Relaxed point defects in Sm4Ni2CaCdO12 (P-1)

Each is one defect in a periodic cell, named by the atoms that it adds and removes. Nearby atoms may have rearranged, and its site needn't be the most stable one. Unless it was free, the lattice is the bulk crystal's, which may come from another functional.

One O vacancy (Ca4Cd4Ni8O47Sm16, charge +2), loosely relaxed in r2SCAN:
79
Lattice="10.8143 0.0081 0.0078 -5.3795 5.7356 -7.7845 5.3781 5.7744 7.8169" pbc="T T T"
O -0.685 5.434 -6.054
O 5.062 5.556 -5.972
Sm -2.895 6.011 -6.015
Sm 2.78 6.072 -5.809
O 7.237 4.336 -4.665
O 6.787 7.553 -4.527
O 1.778 4.507 -4.25
O 1.137 7.68 -4.047
Ca -0.084 5.826 -3.95
Ni 2.732 8.622 -3.859
Ca 5.599 5.675 -3.776
O 4.279 3.882 -3.681
Ni 8.048 8.651 -3.741
O 3.674 6.984 -3.533
O -1.206 3.939 -3.406
O -1.789 7.153 -3.269
O 7.304 3.335 -2.249
O 7.238 9.052 -2.176
Sm 5.18 2.485 -2.063
O 2.291 3.076 -2.094
Sm 2.7 5.388 -1.967
O 2.369 8.821 -2.027
Sm 0.016 2.538 -1.924
Sm 5.037 8.229 -1.919
Sm 0.055 8.314 -1.863
Sm 8.335 5.4 -1.804
O 0.434 5.97 -1.778
O 6.143 6.176 -1.654
O 4.518 4.214 -0.669
O 4.46 10.037 -0.604
O 3.866 1.075 -0.357
O 9.87 4.119 -0.36
O 3.858 6.751 -0.395
O 9.855 9.876 -0.302
O 9.264 1.006 -0.154
Cd 7.98 2.771 -0.235
O 9.261 6.791 -0.202
Cd 7.929 8.539 -0.103
Ni 5.409 0.019 0.026
Ni 5.402 5.733 0.032
Ni 0.009 5.754 0.012
Ni 0.008 11.501 0.028
Cd 2.836 2.952 0.085
O 1.581 4.728 0.218
Cd 2.85 8.704 0.237
O 1.563 10.485 0.204
O 0.985 1.653 0.351
O 0.953 7.394 0.388
O 6.975 4.73 0.463
O 6.919 10.472 0.474
O 6.36 1.495 0.691
O 6.278 7.249 0.746
O 4.647 5.245 1.707
O 10.406 5.552 1.821
Sm 2.484 6.12 1.833
Sm 10.754 3.208 1.884
Sm 10.791 8.965 1.945
Sm 5.888 3.309 1.984
Sm 8.145 6.151 2.011
O 8.429 2.707 2.076
O 8.511 8.46 2.103
Sm 5.647 9.046 2.082
O 3.52 8.182 2.277
O 12.628 4.329 3.162
O 12.026 7.566 3.443
O 7.171 4.543 3.58
O 6.539 7.648 3.702
Ca 5.218 5.851 3.808
Ni 2.692 8.633 3.92
Ni 8.098 8.651 3.92
Ca 10.95 5.65 4.024
O 9.701 3.825 4.106
O 9.055 7.009 4.278
O 4.082 3.957 4.479
O 3.573 7.162 4.696
Sm 8.062 5.435 5.847
O 5.788 5.956 6.005
Sm 13.691 5.435 6.053
O 11.488 6.151 6.142

One O vacancy (Ca4Cd4Ni8O47Sm16, charge +1, atomic moments summing to 0.9 μB), loosely relaxed in r2SCAN:
79
Lattice="10.8143 0.0081 0.0078 -5.3795 5.7356 -7.7845 5.3781 5.7744 7.8169" pbc="T T T"
O -0.695 5.444 -6.043
O 5.043 5.549 -5.983
Sm -2.906 6.015 -6.015
Sm 2.774 6.09 -5.812
O 7.234 4.337 -4.665
O 6.788 7.525 -4.576
O 1.792 4.508 -4.246
O 1.166 7.656 -4.052
Ni 2.727 2.878 -3.895
Ca -0.075 5.814 -3.948
Ni 2.746 8.621 -3.853
Ca 5.602 5.694 -3.786
Ni 8.086 8.635 -3.803
O 4.291 3.883 -3.684
O 3.689 6.99 -3.525
O -1.202 3.927 -3.41
O -1.757 7.119 -3.278
O 7.308 3.336 -2.246
Sm 5.181 2.491 -2.057
O 2.295 3.081 -2.092
O 7.204 9.067 -2.086
Sm 2.707 5.398 -1.967
O 2.345 8.824 -2.03
Sm 0.011 2.531 -1.919
Sm 0.014 8.31 -1.894
Sm 5.103 8.258 -1.904
Sm 8.339 5.418 -1.829
O 0.442 5.965 -1.775
O 6.142 6.157 -1.648
O 4.508 4.218 -0.672
O 4.454 10.044 -0.582
O 3.853 1.081 -0.355
O 9.865 4.12 -0.366
O 3.863 6.755 -0.394
O 9.854 9.875 -0.315
O 9.241 0.992 -0.179
Cd 7.975 2.776 -0.222
O 9.256 6.781 -0.2
Cd 7.912 8.538 -0.104
Ni 5.404 0.034 0.044
Ni 5.397 5.727 0.039
Ni 0.002 5.752 0.012
Cd 2.833 2.959 0.094
O 1.579 4.729 0.209
Cd 2.839 8.698 0.223
O 1.552 10.485 0.206
O 0.968 1.659 0.33
O 0.943 7.393 0.389
O 6.958 4.718 0.487
O 6.905 10.495 0.528
O 6.339 1.521 0.706
O 6.268 7.236 0.772
O 4.634 5.244 1.703
O 10.395 5.554 1.823
Sm 2.473 6.114 1.836
Sm 10.787 3.21 1.903
Sm 10.793 8.97 1.939
Sm 5.87 3.315 2.027
Sm 8.146 6.144 2.009
O 8.457 2.711 2.083
O 8.514 8.457 2.099
Sm 5.647 9.052 2.084
O 3.516 8.186 2.272
O 12.626 4.347 3.13
O 12.018 7.571 3.441
O 7.184 4.547 3.578
O 6.544 7.657 3.709
Ca 5.221 5.861 3.801
Ni 2.691 8.629 3.918
Ca 10.968 5.642 4.032
O 9.703 3.835 4.128
O 9.061 7.006 4.284
O 4.152 3.951 4.416
O 3.566 7.152 4.689
Sm 8.065 5.425 5.849
Sm 13.677 5.371 6.019
O 5.797 5.959 5.998
O 11.488 6.169 6.157
Ni 5.374 5.764 7.801

One Ca vacancy (Ca3Cd4Ni8O48Sm16, charge -2), loosely relaxed in r2SCAN:
79
Lattice="10.8143 0.0081 0.0078 -5.3795 5.7356 -7.7845 5.3781 5.7744 7.8169" pbc="T T T"
O -0.694 5.498 -6.04
O 4.985 5.598 -5.986
Sm 2.803 6.126 -5.778
Sm -2.986 6.163 -5.678
O 1.829 4.48 -4.377
O 7.253 4.436 -4.286
O 1.142 7.644 -4.226
O 6.573 7.664 -4.201
Ca 0.012 5.75 -3.885
Ni 8.116 8.649 -3.84
O 4.267 3.84 -3.562
O -1.114 3.851 -3.54
O 3.587 7.063 -3.475
O -1.805 7.015 -3.389
O 2.124 3.115 -2.148
O 7.561 3.093 -2.103
Sm 3.009 5.332 -2.088
Sm 5.287 8.105 -2.089
O 2.096 8.911 -2.11
O 7.492 8.886 -2.08
Sm 5.321 2.512 -1.98
Sm 8.042 5.377 -1.982
Sm -0.093 2.51 -1.947
Sm -0.097 8.208 -1.894
O 5.863 5.906 -1.773
O 0.717 5.994 -1.73
O 3.939 1.077 -0.486
O 4.491 4.12 -0.483
O 9.874 4.183 -0.54
O 4.527 9.897 -0.522
O 9.296 1.02 -0.354
O 3.811 6.732 -0.389
O 9.266 6.762 -0.448
O 9.926 9.935 -0.426
Ni 0.042 0.021 0.013
Ni 5.412 0.016 0.015
Cd 2.705 2.88 0.009
Cd 8.109 2.882 0.013
Ni -0.005 5.743 0.002
Ni 5.365 5.738 0.004
Cd 2.704 8.635 0.024
Cd 8.108 8.639 0.026
O 6.924 4.747 0.381
O 1.596 10.538 0.436
O 0.916 1.64 0.496
O 1.469 4.682 0.498
O 6.294 7.34 0.487
O 6.951 10.515 0.508
O 6.346 1.582 0.569
O 0.878 7.375 0.567
O 4.775 5.491 1.779
O 10.168 5.496 1.766
Sm 2.578 6.136 1.915
Sm 7.989 6.152 1.921
Sm 5.504 9.06 1.941
Sm 5.503 3.25 1.969
Sm 10.898 3.256 2.003
O 8.66 2.674 2.128
O 8.725 8.394 2.135
Sm 10.93 9.171 2.143
O 3.286 2.642 2.165
O 3.31 8.356 2.159
O 7.164 4.508 3.388
O 12.602 4.513 3.46
O 6.557 7.634 3.479
O 11.992 7.626 3.573
Ni 8.061 2.913 3.898
Ca 5.394 5.766 3.915
Ca 10.8 5.769 3.922
Ni 2.725 8.618 3.936
Ni 8.102 8.629 3.896
O 9.608 3.914 4.267
O 4.226 3.9 4.355
O 3.623 7.024 4.447
O 8.999 7.03 4.378
Sm 8.203 5.396 5.913
Sm 13.613 5.387 5.925
O 6.005 6.041 6.053
O 11.435 6.048 6.077

One Sm vacancy (Ca4Cd4Ni8O48Sm15, charge -3), loosely relaxed in r2SCAN:
79
Lattice="10.8143 0.0081 0.0078 -5.3795 5.7356 -7.7845 5.3781 5.7744 7.8169" pbc="T T T"
O 4.732 5.498 -6.068
O -0.215 5.555 -6.077
Sm 2.508 6.104 -5.804
O 1.73 4.441 -4.316
O 1.173 7.601 -4.278
O 7.112 4.339 -4.222
O 6.455 7.82 -4.067
Ca -0.231 5.839 -3.971
Ca 5.537 5.829 -4.029
Ni 2.71 8.616 -3.866
Ni 8.098 8.678 -3.79
O -1.184 3.877 -3.52
O 4.215 3.93 -3.493
O 3.612 7.01 -3.344
O -1.838 7.132 -3.14
O 2.15 3.019 -2.083
O 7.584 3.026 -2.082
O 2.09 8.91 -2.112
O 7.443 8.97 -2.051
Sm 5.327 2.533 -1.993
Sm -0.107 2.478 -1.949
Sm 2.787 5.269 -1.895
Sm 8.152 5.321 -1.907
Sm -0.099 8.229 -1.882
Sm 5.271 8.223 -1.935
O 0.577 5.974 -1.781
O 5.928 5.95 -1.777
O 4.055 1.082 -0.574
O 9.243 1.009 -0.455
O 9.871 4.192 -0.54
O 4.556 9.927 -0.452
O 9.925 9.892 -0.456
O 4.474 4.108 -0.422
O 3.809 6.733 -0.342
O 9.242 6.739 -0.322
Ni -0.007 5.727 -0.008
Ni 5.386 5.741 0.002
Cd 8.121 8.641 0.023
Cd 2.71 8.699 0.04
Cd 8.189 2.884 0.075
Cd 2.691 2.554 0.196
O 0.677 1.74 0.331
O 6.975 4.771 0.339
O 7.064 10.543 0.315
O 6.389 1.655 0.441
O 1.549 4.687 0.362
O 1.507 10.516 0.391
O 0.911 7.339 0.496
O 6.289 7.379 0.478
O 4.852 5.517 1.773
O 10.207 5.459 1.756
Sm 5.466 3.234 1.922
Sm 2.619 6.124 1.897
Sm 8.009 6.176 1.919
Sm 10.988 3.253 1.971
Sm 5.466 9.07 1.977
Sm 11.009 9.109 1.962
O 3.286 8.37 2.143
O 8.778 2.574 2.184
O 8.742 8.416 2.152
O 3.332 2.703 2.26
O 7.183 4.446 3.328
O 12.629 4.55 3.426
O 6.578 7.617 3.48
O 11.989 7.581 3.498
Ca 5.426 5.731 3.91
Ca 10.787 5.755 3.896
Ni 8.091 8.638 3.925
Ni 13.498 8.607 3.94
O 4.221 3.917 4.381
O 9.566 3.944 4.362
O 3.669 7.023 4.361
O 9.001 7.031 4.362
Sm 13.606 5.417 5.864
Sm 8.197 5.42 5.968
O 5.982 6.003 6.035
O 11.435 6.054 5.975
Ni 10.901 5.81 7.755
Ni 16.162 5.787 7.799

One Sm vacancy (Ca4Cd4Ni8O48Sm15, charge -2, atomic moments summing to 0.9 μB), loosely relaxed in r2SCAN:
79
Lattice="10.8143 0.0081 0.0078 -5.3795 5.7356 -7.7845 5.3781 5.7744 7.8169" pbc="T T T"
O -0.215 5.544 -6.081
O 4.722 5.495 -6.057
Sm 2.488 6.106 -5.793
O 7.128 4.316 -4.285
O 1.731 4.441 -4.301
O 1.173 7.605 -4.269
O 6.459 7.815 -4.067
Ca -0.224 5.838 -3.974
Ca 5.523 5.841 -4.025
Ni 2.709 8.62 -3.863
Ni 8.1 8.676 -3.793
O -1.183 3.875 -3.531
O 4.235 3.926 -3.514
O 3.613 7.017 -3.345
O -1.84 7.126 -3.151
O 2.176 3.023 -2.074
O 7.564 3.06 -2.115
O 2.089 8.922 -2.099
O 7.449 8.968 -2.055
Sm -0.076 2.496 -1.952
Sm 5.302 2.52 -1.973
Sm 2.79 5.277 -1.896
Sm 8.171 5.355 -1.881
Sm -0.105 8.218 -1.904
Sm 5.276 8.224 -1.938
O 5.937 5.941 -1.781
O 0.576 5.969 -1.782
O 4.036 1.069 -0.555
O 9.261 1.009 -0.467
O 9.869 4.192 -0.536
O 4.539 9.932 -0.46
O 4.472 4.111 -0.42
O 9.944 9.889 -0.437
O 3.82 6.727 -0.345
O 9.252 6.751 -0.317
Ni 10.783 0.043 0.013
Ni -0.004 5.729 -0.009
Ni 5.393 5.737 0.002
Cd 8.112 8.64 0.01
Cd 2.723 8.679 0.034
Cd 8.18 2.878 0.059
Cd 2.7 2.585 0.197
O 0.684 1.748 0.349
O 6.975 4.76 0.342
O 7.068 10.549 0.308
O 6.388 1.649 0.435
O 1.546 4.684 0.36
O 1.449 10.5 0.426
O 0.914 7.348 0.493
O 6.296 7.373 0.478
O 4.867 5.519 1.779
O 10.208 5.475 1.754
Sm 5.469 3.234 1.927
Sm 2.632 6.103 1.888
Sm 7.999 6.163 1.92
Sm 10.981 3.266 1.992
Sm 10.909 9.039 1.975
Sm 5.49 9.062 1.983
O 3.303 8.359 2.131
O 8.691 8.413 2.147
O 8.763 2.58 2.184
O 3.33 2.702 2.261
O 7.181 4.451 3.342
O 12.632 4.549 3.428
O 6.576 7.618 3.513
O 11.994 7.586 3.485
Ca 5.424 5.731 3.929
Ca 10.801 5.757 3.89
Ni 2.697 8.593 3.906
Ni 8.093 8.64 3.931
O 9.571 3.944 4.349
O 9.022 7.041 4.35
O 4.218 3.922 4.383
O 3.657 7.038 4.369
Sm 8.242 5.433 5.908
Sm 13.585 5.406 5.863
O 11.421 6.055 5.975
O 6.012 6.007 6.066
Ni 10.893 5.806 7.754

One Cd vacancy (Ca4Cd3Ni8O48Sm16, charge -2), loosely relaxed in r2SCAN:
79
Lattice="10.8143 0.0081 0.0078 -5.3795 5.7356 -7.7845 5.3781 5.7744 7.8169" pbc="T T T"
O -0.575 5.497 -6.012
O 4.832 5.478 -6.02
Sm -2.778 6.271 -6.011
Sm 2.638 6.175 -5.828
O 1.814 4.45 -4.356
O 7.241 4.481 -4.427
O 1.192 7.62 -4.356
O 6.564 7.64 -4.289
Ca 0.013 5.748 -3.887
Ca 5.422 5.75 -3.881
O 4.278 3.862 -3.476
O -1.166 3.876 -3.415
O -1.788 7.045 -3.413
O 3.602 7.021 -3.342
O 2.234 3.022 -2.1
O 7.389 3.119 -2.134
O 2.046 8.9 -2.124
O 7.476 8.908 -2.104
Sm 0.046 2.484 -1.88
Sm 8.204 5.329 -1.934
Sm -0.142 8.241 -1.946
Sm 5.271 8.25 -1.945
Sm 5.089 2.47 -1.771
Sm 2.803 5.224 -1.765
O 0.599 5.994 -1.762
O 6.011 6.026 -1.742
O 9.932 4.145 -0.468
O 9.882 9.894 -0.483
O 4.528 4.196 -0.383
O 9.255 6.759 -0.404
O 4.508 9.887 -0.437
O 3.85 0.967 -0.33
O 9.224 0.987 -0.342
O 3.875 6.775 -0.35
Cd 8.109 2.884 0.008
Ni 0.007 5.77 -0.008
Ni 5.437 5.78 0.023
Cd 2.704 8.636 0.025
Cd 8.108 8.638 0.025
Ni 10.781 11.498 0.031
Ni 5.398 11.499 0.052
O 1.556 4.791 0.34
O 0.876 1.565 0.395
O 6.994 4.779 0.366
O 1.53 10.495 0.392
O 6.287 1.621 0.49
O 0.899 7.383 0.477
O 6.337 7.381 0.539
O 6.964 10.519 0.458
Sm 11.129 3.3 1.794
O 10.246 5.529 1.764
O 4.86 5.56 1.786
Sm 5.362 3.276 1.896
Sm 2.62 6.13 1.905
Sm 8.028 6.133 1.935
Sm 5.549 9.028 1.99
Sm 10.944 9.026 1.996
O 3.175 2.734 2.114
O 8.828 2.651 2.152
O 3.363 8.365 2.171
O 8.739 8.371 2.156
O 7.165 4.475 3.366
O 12.591 4.519 3.421
O 12.042 7.581 3.437
O 6.586 7.623 3.552
Ni 8.091 2.903 3.897
Ni 13.474 2.914 3.899
Ca 5.39 5.767 3.915
Ca 10.801 5.771 3.919
Ni 2.693 8.63 3.932
Ni 8.125 8.626 3.939
O 4.197 3.91 4.28
O 9.558 3.962 4.397
O 9.009 7.021 4.414
O 3.619 7.061 4.468
Sm 8.161 5.401 5.924
Sm 13.571 5.408 5.904
O 5.92 5.973 6.044
O 11.354 6.016 6.073

One interstitial Ca atom (Ca5Cd4Ni8O48Sm16, charge +2), loosely relaxed in r2SCAN:
81
Lattice="10.8143 0.0081 0.0078 -5.3795 5.7356 -7.7845 5.3781 5.7744 7.8169" pbc="T T T"
O -0.414 5.511 -6.018
O 4.86 5.621 -6.026
Sm 2.626 6.082 -5.934
Sm -2.684 6.034 -5.831
O 1.742 4.422 -4.676
O 7.12 4.5 -4.287
O 6.752 7.558 -4.261
O 1.329 7.514 -4.185
Ni 2.624 2.951 -3.984
Ni 8.058 2.958 -3.91
Ca 5.399 5.812 -3.871
Ca 0.026 5.782 -3.83
Ni 2.783 8.591 -3.814
Ni -2.573 8.574 -3.748
O -1.263 4.003 -3.621
O 4.127 3.98 -3.495
O 3.702 7.086 -3.269
O -1.724 7.092 -3.025
O 1.705 3.484 -2.435
Sm -0.427 2.575 -2.098
O 7.631 3.104 -2.099
O 2.111 8.844 -2.092
O 7.442 8.98 -2.089
Sm 5.383 2.6 -1.991
Sm 8.143 5.432 -1.819
Sm 2.774 5.456 -1.841
Sm 5.336 8.213 -1.825
Sm -0.123 8.281 -1.774
O 5.907 5.948 -1.689
O 0.564 6.09 -1.676
Cd 2.315 2.084 -1.082
O 4.4 4.129 -0.553
O 9.869 4.22 -0.522
O 9.35 1.11 -0.438
O 4.526 9.88 -0.4
O 9.894 10.047 -0.407
O 3.82 0.947 -0.205
O 3.8 6.755 -0.203
O 9.175 6.769 -0.228
Ni 5.432 0.023 -0.007
Ni 0.064 0.088 0.013
Cd 2.646 8.637 0.001
Cd 8.161 2.917 0.052
Ni 5.329 5.694 0.067
Ni 10.763 5.793 0.059
Cd 8.096 8.666 0.055
O 7.01 10.566 0.257
O 6.367 1.616 0.447
O 6.902 4.711 0.434
O 1.483 4.84 0.357
O 1.527 10.506 0.43
O 6.271 7.312 0.516
O 0.819 7.412 0.576
O 1.083 1.643 0.652
Ca 3.031 3.649 1.102
O 4.645 5.29 1.802
O 10.195 5.446 1.809
Sm 8.002 6.173 1.92
Sm 5.45 9.039 1.915
Sm 10.863 3.206 2.048
Sm 2.513 6.386 2.022
Sm 10.892 9.142 1.993
Sm 5.845 3.184 2.082
O 3.175 8.586 2.126
O 8.668 2.611 2.186
O 8.767 8.35 2.174
O 3.772 2.287 2.528
O 12.715 4.403 3.211
O 6.537 7.618 3.409
O 7.269 4.494 3.483
O 11.9 7.71 3.575
Ca 5.416 5.749 3.944
Ca 10.799 5.796 3.893
O 9.707 3.876 4.338
O 3.552 7.062 4.272
O 4.224 3.963 4.51
O 8.918 7.176 4.625
Sm 8.356 5.205 5.839
Sm 13.557 5.434 5.926
O 11.264 6.069 6.022
O 6.15 6.196 6.09

One interstitial Sm atom (Ca4Cd4Ni8O48Sm17, charge +3), loosely relaxed in r2SCAN:
81
Lattice="10.8143 0.0081 0.0078 -5.3795 5.7356 -7.7845 5.3781 5.7744 7.8169" pbc="T T T"
O 4.619 5.343 -6.145
O -0.198 5.554 -5.975
Sm 2.495 6.035 -6.003
Sm -2.521 5.733 -5.863
O 1.803 4.333 -4.67
O 1.356 7.468 -4.211
O 7.067 4.577 -4.139
Ca 5.268 5.909 -3.999
Ni 2.684 2.892 -3.909
O 6.567 7.698 -3.923
Ni 8.062 3.05 -3.832
Ni -2.597 8.492 -3.828
Ni 2.787 8.614 -3.798
Ca 0.203 5.645 -3.683
O -1.257 4.051 -3.647
O 4.178 3.965 -3.435
O -1.713 6.947 -3.32
O 3.695 7.209 -3.025
O 1.829 3.423 -2.316
O 1.935 9.075 -2.2
Sm -0.345 2.57 -2.139
O 7.811 8.932 -2.063
O 7.671 3.104 -2.039
Sm -0.241 8.249 -1.985
Sm 5.376 2.543 -1.896
Sm 8.028 5.462 -1.889
Sm 2.96 5.397 -1.799
Sm 5.533 8.346 -1.835
O 5.736 5.994 -1.724
O 0.813 6.225 -1.569
O 9.886 4.339 -0.762
O 9.905 10.142 -0.817
Cd 2.196 2.231 -0.597
O 9.357 1.118 -0.518
O 4.478 4.097 -0.39
O 9.295 6.821 -0.376
O 4.441 9.861 -0.281
O 3.863 0.956 -0.192
Cd 2.501 8.492 -0.206
Ni 0.013 0.022 -0.003
O 3.722 6.647 0.045
Cd 8.353 2.99 0.122
Ni 5.398 5.754 0.077
Ni 10.786 5.758 0.054
O 6.987 10.462 0.149
Cd 8.354 8.762 0.162
O 6.443 1.6 0.295
O 6.965 4.729 0.286
O 1.408 4.572 0.45
O 6.344 7.385 0.392
O 1.434 10.39 0.476
O 0.842 7.279 0.833
O 0.919 1.386 0.933
Sm 3.243 4.119 1.469
O 10.005 5.289 1.694
O 5.01 5.497 1.903
Sm 7.877 6.167 1.86
Sm 5.493 9.001 1.908
Sm 5.903 3.087 2.05
O 3.081 8.845 2.113
Sm 10.946 9.103 2.112
O 3.282 2.18 2.223
O 8.787 2.437 2.242
Sm 10.922 3.193 2.163
Sm 2.613 6.715 2.205
O 8.853 8.226 2.249
O 7.296 4.422 3.284
O 12.702 4.571 3.391
O 6.559 7.587 3.459
Ca 10.661 5.901 3.745
O 11.935 7.738 3.734
O 4.388 3.721 3.924
Ca 5.548 5.644 4.135
O 3.644 7.134 4.253
O 9.674 3.941 4.368
O 8.966 7.191 4.677
Sm 8.431 5.324 5.924
Sm 13.424 5.518 5.864
O 11.134 5.931 5.963
O 6.278 6.325 6.212
Ni 10.817 5.76 7.795

One interstitial Cd atom (Ca4Cd5Ni8O48Sm16, charge +2), loosely relaxed in r2SCAN:
81
Lattice="10.8143 0.0081 0.0078 -5.3795 5.7356 -7.7845 5.3781 5.7744 7.8169" pbc="T T T"
O -0.698 5.369 -6.142
O 4.947 5.485 -5.993
Sm -2.873 6.037 -5.838
Sm 2.726 6.06 -5.813
O 7.087 4.347 -4.586
O 1.65 4.529 -4.433
O 6.69 7.545 -4.268
Ni 2.583 2.947 -3.971
Ca -0.204 5.909 -3.993
O 1.218 7.578 -4.002
Ni 8.031 2.928 -3.892
Ca 5.489 5.669 -3.792
Ni 2.756 8.573 -3.819
Ni 8.173 8.603 -3.744
O 4.13 3.927 -3.635
O 3.695 6.993 -3.525
O -1.386 4.086 -3.444
O -1.821 7.194 -2.881
O 1.905 3.362 -2.308
O 7.35 3.275 -2.177
O 7.26 9.123 -2.199
Sm 5.186 2.533 -2.062
Sm -0.332 2.664 -2.079
Sm 5.187 8.173 -1.958
O 2.363 8.695 -1.999
Sm 2.639 5.505 -1.91
O 0.353 5.956 -1.75
Sm 0.036 8.284 -1.819
Sm 8.239 5.424 -1.673
O 6.035 6.032 -1.66
Cd 2.251 2.103 -0.758
O 3.996 1.023 -0.581
O 4.395 4.207 -0.634
O 4.585 9.967 -0.643
O 9.922 9.916 -0.36
O 9.303 1.068 -0.252
O 9.867 4.11 -0.293
O 3.86 6.794 -0.339
Cd 7.988 8.546 -0.186
Cd 7.945 2.78 -0.115
Ni 0.033 0.029 0.023
Ni 5.364 5.72 0.047
O 9.221 6.742 -0.049
Ni 10.801 5.76 0.073
O 1.598 4.817 0.212
Cd 2.852 8.774 0.189
O 1.629 10.574 0.224
O 0.919 7.431 0.411
O 6.987 10.495 0.42
O 6.924 4.709 0.495
O 6.32 7.234 0.628
O 6.348 1.484 0.728
O 0.898 1.554 0.708
Cd 3.17 3.69 1.137
O 4.64 5.327 1.768
O 10.415 5.563 1.889
Sm 2.418 6.355 1.93
Sm 10.711 8.983 1.929
Sm 5.635 9.051 1.911
Sm 10.743 3.221 2.009
Sm 8.103 6.167 2.03
O 8.455 2.698 2.127
Sm 5.887 3.238 2.131
O 8.475 8.467 2.074
O 3.424 8.367 2.251
O 3.741 2.234 2.537
O 12.718 4.336 3.086
O 11.928 7.625 3.476
O 7.185 4.506 3.647
O 6.441 7.685 3.572
Ca 5.284 5.83 3.887
Ca 10.981 5.642 4.061
O 9.684 3.856 4.179
O 8.945 7.064 4.339
O 4.191 3.97 4.525
O 3.514 7.129 4.542
Sm 8.195 5.238 5.777
Sm 13.699 5.421 6.037
O 6.017 6.217 6.084
O 11.565 6.204 6.123
Ni 10.842 5.775 7.794

One interstitial Ni atom (Ca4Cd4Ni9O48Sm16, charge +4), loosely relaxed in r2SCAN:
81
Lattice="10.8143 0.0081 0.0078 -5.3795 5.7356 -7.7845 5.3781 5.7744 7.8169" pbc="T T T"
O -0.499 5.529 -6.061
O 4.852 5.574 -6.007
Sm -2.75 6.071 -5.865
Sm 2.644 6.088 -5.869
O 1.753 4.462 -4.465
O 7.187 4.527 -4.368
O 6.724 7.575 -4.36
O 1.222 7.588 -4.103
Ni 8.075 2.993 -3.851
Ca -0.027 5.768 -3.875
Ca 5.441 5.758 -3.86
Ni -2.608 8.605 -3.866
Ni 2.748 8.616 -3.847
O 4.172 3.921 -3.486
O -1.284 4.016 -3.383
O 3.679 7.051 -3.444
O -1.757 7.117 -3.198
O 1.929 3.263 -2.3
O 7.369 8.988 -2.239
O 7.443 3.209 -2.118
O 2.27 8.821 -2.061
Sm -0.231 2.518 -2.046
Sm 5.279 2.479 -1.981
Sm 2.759 5.439 -1.95
Sm 5.219 8.228 -1.928
Sm 0.015 8.283 -1.877
Sm 8.173 5.427 -1.841
O 5.857 5.906 -1.655
O 0.561 6.008 -1.713
O 3.931 0.953 -0.481
Cd 2.473 2.46 -0.476
O 4.569 9.918 -0.51
O 9.331 1.076 -0.361
O 10.015 4.104 -0.355
O 9.911 9.916 -0.388
O 3.799 6.765 -0.273
O 4.233 4.031 -0.22
O 9.268 6.679 -0.222
Cd 8.113 2.879 -0.071
Cd 8.077 8.562 -0.118
Ni 0.024 0.021 0.014
Ni 5.306 5.708 0.086
Ni 0.052 5.765 0.055
Cd 2.766 8.754 0.072
O 1.75 4.787 0.309
O 1.537 10.514 0.428
O 7.012 10.486 0.351
O 6.395 1.558 0.484
O 6.882 4.723 0.478
O 6.287 7.249 0.532
O 0.897 7.447 0.485
O 0.93 1.545 0.616
Ni 3.093 4.116 1.363
O 4.527 5.289 1.816
O 10.383 5.51 1.823
Sm 5.624 9.082 1.899
Sm 5.86 3.177 2.007
Sm 10.736 3.159 1.975
Sm 8.118 6.152 1.99
Sm 2.445 6.593 2.043
Sm 10.797 9.109 1.953
O 8.501 2.679 2.111
O 8.615 8.426 2.084
O 3.618 2.588 2.239
O 3.367 8.6 2.211
O 2.012 4.347 2.911
O 7.206 4.517 3.528
O 6.531 7.615 3.472
O 11.909 7.744 3.542
Ca 10.901 5.718 3.947
Ca 5.352 5.769 3.912
Ni 8.04 8.669 3.854
O 9.701 3.874 4.2
O 3.519 7.088 4.388
O 9.022 7.059 4.358
O 4.187 3.951 4.474
Sm 8.204 5.345 5.788
Sm 13.672 5.413 6.003
O 11.459 6.065 6.033
O 6.01 6.065 6.073
Ni 10.852 5.772 7.774

One interstitial Ni atom (Ca4Cd4Ni9O48Sm16, charge +2, atomic moments summing to 1.9 μB), loosely relaxed in r2SCAN:
81
Lattice="10.8143 0.0081 0.0078 -5.3795 5.7356 -7.7845 5.3781 5.7744 7.8169" pbc="T T T"
O 4.728 5.466 -6.064
O -0.336 5.565 -5.996
Sm 2.548 6.098 -5.97
Sm -2.625 6.025 -5.809
O 1.801 4.357 -4.693
O 1.303 7.524 -4.273
O 7.121 4.566 -4.202
O 6.647 7.604 -4.13
Ni 8.07 2.997 -3.875
Ca 5.294 5.846 -3.926
Ca 0.16 5.671 -3.773
Ni -2.607 8.584 -3.841
Ni 2.756 8.621 -3.836
O -1.225 3.988 -3.623
O 4.145 3.956 -3.39
O -1.709 7.002 -3.35
O 3.649 7.142 -3.142
O 1.769 3.39 -2.373
O 1.976 8.998 -2.169
Sm -0.367 2.527 -2.083
O 7.661 3.11 -2.058
O 7.61 8.884 -2.075
Sm 5.389 2.561 -1.893
Sm 8.086 5.435 -1.911
Sm -0.19 8.245 -1.898
Sm 5.396 8.255 -1.851
Sm 2.868 5.402 -1.789
O 5.788 5.899 -1.693
O 0.697 6.12 -1.658
Cd 2.344 2.404 -0.607
O 9.904 4.252 -0.615
O 9.91 10.03 -0.571
O 9.31 1.073 -0.464
O 4.509 9.864 -0.36
O 4.295 4.061 -0.308
O 9.241 6.766 -0.349
O 3.835 0.933 -0.228
O 3.78 6.774 -0.125
Cd 2.581 8.621 -0.112
Ni 0.022 0.041 0.01
Ni 10.816 5.768 0.038
Cd 8.248 2.96 0.128
Ni 5.303 5.703 0.092
Cd 8.208 8.695 0.143
O 7.006 10.524 0.209
O 6.374 1.636 0.354
O 1.588 4.698 0.388
O 6.861 4.677 0.385
O 6.297 7.311 0.458
O 1.511 10.501 0.488
O 0.852 7.363 0.642
O 0.942 1.511 0.752
Ni 3.12 4.102 1.311
O 10.169 5.406 1.749
O 4.643 5.341 1.85
Sm 7.974 6.131 1.86
Sm 5.442 9.026 1.902
Sm 5.683 3.145 2.007
Sm 10.965 9.124 2.027
Sm 10.972 3.228 2.076
Sm 2.541 6.51 2.094
O 3.115 8.71 2.11
O 3.43 2.511 2.22
O 8.81 2.523 2.227
O 8.863 8.262 2.223
O 12.72 4.475 3.247
O 7.242 4.45 3.304
O 6.581 7.574 3.369
O 11.909 7.735 3.657
Ca 10.702 5.86 3.848
Ni 8.053 8.667 3.874
Ca 5.484 5.708 3.996
O 3.59 7.086 4.244
O 4.273 3.885 4.297
O 9.658 3.93 4.377
O 8.965 7.178 4.653
Sm 8.321 5.343 5.907
Sm 13.541 5.415 5.882
O 11.254 6.009 5.992
O 6.16 6.237 6.137
Ni 10.817 5.778 7.793
